Relaxed crystal structures

RaVSe3 (Cmc21), relaxed in r2SCAN:
{"group": "Cmc2_1", "cell": {"a": 7.19, "b": 12.542, "c": 6.079}, "sites": [["Ra", "4a", 0, 0.1669, 0], ["V", "4a", 0, 0.4612, 0.2991], ["Se", "4a", 0, 0.306, 0.494], ["Se", "8b", 0.2346, 0.4335, 1.0019]]}

RaVS3 (Cmc21), relaxed in r2SCAN:
{"group": "Cmc2_1", "cell": {"a": 6.921, "b": 12.073, "c": 5.815}, "sites": [["Ra", "4a", 0, 0.1655, 0], ["V", "4a", 0, 0.4609, 0.3024], ["S", "4a", 0, 0.3077, 0.4897], ["S", "8b", 0.2288, 0.4352, 1.0053]]}

SrVS3 (Cmc21), relaxed in r2SCAN:
{"group": "Cmc2_1", "cell": {"a": 6.451, "b": 12.442, "c": 5.784}, "sites": [["Sr", "4a", 0, 0.1454, 0], ["V", "4a", 0, 0.4514, 0.226], ["S", "4a", 0, 0.3, 0.4066], ["S", "8b", 0.2396, 0.444, 0.9223]]}

SrVSe3 (P21), relaxed in r2SCAN:
{"group": "P2_1", "cell": {"a": 6.902, "b": 5.909, "c": 6.987, "beta": 118.35}, "sites": [["Sr", "2a", 0.1589, 0, 0.3331], ["V", "2a", 0.4571, 0.217, 0.02], ["Se", "2a", 0.1836, 0.9283, 0.7845], ["Se", "2a", 0.2638, 0.4575, 0.1231], ["Se", "2a", 0.3921, 0.4292, 0.6821]]}

BeVS3 (Cmc21), relaxed in r2SCAN:
{"group": "Cmc2_1", "cell": {"a": 6.409, "b": 10.979, "c": 6.606}, "sites": [["Be", "4a", 0, 0.0901, 0.417], ["V", "4a", 0, 0.4328, 0.2475], ["S", "4a", 0, 0.2403, 0.2409], ["S", "8b", 0.2358, 0.4997, 0.9934]]}
